Relaxed surfaces of Lu2SiO5 (P21/c)

Miller indices refer to the conventional cell with roughly a = 9.0 Å, b = 6.7 Å, c = 6.6 Å, beta = 104.5°. A slab's termination, or an adsorbate's site, needn't be the most stable one. Unless it was free, the lattice is the bulk crystal's, which may come from another functional.

A (110) slab (16 Lu, 40 O and 8 Si atoms), relaxed in r2SCAN+rVV10 with the first 28 atoms held:
64
Lattice="6.5729 0 0 1.9569 11.0005 0 0 0 27.8784" pbc="T T F"
O 3.69 7.789 11.692
Lu 2.808 4.196 11.762
O 6.073 7.266 12.088
Lu 3.699 0.416 12.451
O 5.743 1.234 12.49
O 0.652 3.272 12.658
O 1.67 5.785 12.721
O 1.553 0.711 12.887
Si 4.792 7.969 12.865
O 1.708 9.104 12.915
Lu 6.094 5.237 13.137
Si 0.451 1.792 13.377
O 4.994 9.467 13.395
O 3.939 4.125 13.784
O 4.591 6.875 14.095
O 3.536 1.533 14.484
Si 8.078 9.208 14.501
Lu 2.436 5.763 14.742
O 6.822 1.896 14.963
Si 3.738 3.032 15.013
O 6.977 10.289 14.992
O 6.86 5.215 15.158
O 7.878 7.729 15.221
O 2.787 9.766 15.388
Lu 4.831 10.584 15.427
O 2.457 3.735 15.791
Lu 5.722 6.805 16.116
O 4.84 3.211 16.187
O 2.184 4.016 8.12
O 3.639 0.291 8.677
Lu 2.379 1.959 9.197
Si 1.596 5.005 9.239
O 5.218 8.527 9.171
O 6.981 6.13 9.4
Si 5.698 9.99 9.643
O 0.521 1.261 9.926
O 2.813 5.846 10.051
Lu 4.934 6.669 10.079
O 1.187 3.842 10.342
O 7.161 9.792 10.481
Lu 5.871 2.768 10.847
O 4.611 10.454 10.836
O 3.622 2.27 10.985
O 4.987 4.739 11.32
Lu 1.541 7.437 11.309
Lu 2.498 10.618 11.26
Lu 6.032 0.382 16.618
Lu 6.989 3.564 16.57
O 3.543 6.262 16.559
O 4.908 8.73 16.893
O 3.918 0.546 17.042
Lu 2.658 8.232 17.032
O 1.369 1.208 17.398
O 7.343 7.159 17.536
Lu 3.596 4.332 17.799
O 5.716 5.155 17.827
O 8.009 9.74 17.953
Si 2.831 1.01 18.235
O 1.548 4.871 18.478
Si 6.934 5.995 18.639
O 3.312 2.474 18.707
Lu 6.151 9.041 18.681
O 4.891 10.71 19.202
O 6.346 6.984 19.759

A (20-1) slab (24 Lu, 60 O and 12 Si atoms), relaxed in r2SCAN+rVV10:
96
Lattice="6.643 0 0 0 14.2152 0 0 0 29.7435" pbc="T T F"
O 1.219 10.819 7.701
O 3.801 9.589 7.904
Lu 5.739 10.988 8.154
Si 2.663 10.705 8.42
O 3.689 12.002 8.487
O 6.1 12.442 9.672
O 1.884 13.824 9.694
Lu 4.009 8.425 9.763
O 5.835 9.747 9.764
O 5.618 6.937 9.913
O 2.391 7.076 10.043
O 2.351 10.087 9.96
Lu 3.979 13.623 10.018
Lu 0.731 8.361 10.358
Si 0.502 13.538 10.408
O 6.063 0.541 10.565
O 0.083 4.531 10.963
Si 5.847 5.873 11.155
Lu 2.181 5.572 11.593
Lu 5.8 11.069 11.586
O 4.03 12.283 11.634
O 3.629 0.657 11.766
O 1.5 2.35 11.775
O 0.778 12.669 11.832
Lu 6.057 2.3 11.915
O 4.448 5.545 11.898
O 4.205 9.351 11.868
O 0.326 6.826 11.984
O 0.706 9.628 12.118
Lu 2.435 10.973 12.2
Si 2.802 1.852 12.512
O 3.957 2.983 12.671
O 2.78 7.303 12.917
Si 3.85 8.483 13.234
Lu 4.131 13.64 13.537
O 5.903 0.739 13.618
O 2.042 4.757 13.68
Lu 0.873 8.145 13.697
O 6.291 3.388 13.842
O 5.624 11.868 13.809
O 2.428 1.07 13.951
Lu 4.313 4.703 14.011
O 5.188 8.066 14.001
O 2.835 9.552 13.977
O 2.501 12.251 14.024
Lu 0.813 13.59 14.226
Si 0.704 4.453 14.521
O 6.341 5.719 14.67
O 0.302 9.802 15.073
Si 5.939 11.068 15.222
Lu 5.83 1.931 15.518
O 4.142 3.27 15.719
O 1.455 7.455 15.742
Lu 2.33 10.818 15.732
O 4.215 0.236 15.792
O 3.808 5.969 15.766
O 1.019 3.653 15.934
O 0.352 12.132 15.902
Lu 5.77 7.376 16.047
O 0.74 0.566 16.126
O 4.601 10.764 16.063
Lu 2.512 1.881 16.207
Si 2.793 7.037 16.51
O 3.863 8.217 16.826
O 2.686 12.538 17.072
Si 3.841 13.669 17.231
Lu 4.208 4.547 17.543
O 5.937 5.893 17.625
O 6.317 8.694 17.76
O 2.195 9.976 17.846
Lu 0.586 13.22 17.829
O 5.865 2.852 17.911
O 2.438 6.17 17.876
O 3.014 0.649 17.977
O 5.143 13.171 17.968
O 2.613 3.237 18.11
Lu 0.843 4.452 18.158
Lu 4.462 9.949 18.151
Si 0.796 9.647 18.589
O 6.56 10.99 18.781
O 0.58 0.765 19.179
Si 6.141 1.983 19.336
Lu 5.912 7.16 19.385
Lu 2.664 1.898 19.725
O 4.252 8.445 19.7
O 4.292 5.434 19.783
O 1.025 8.584 19.831
O 4.759 1.696 20.049
O 0.808 5.774 19.979
Lu 2.634 7.095 19.98
O 0.543 3.078 20.071
O 2.954 3.518 21.256
Si 3.98 4.816 21.324
Lu 0.904 4.532 21.59
O 2.842 5.932 21.84
O 5.424 4.701 22.043
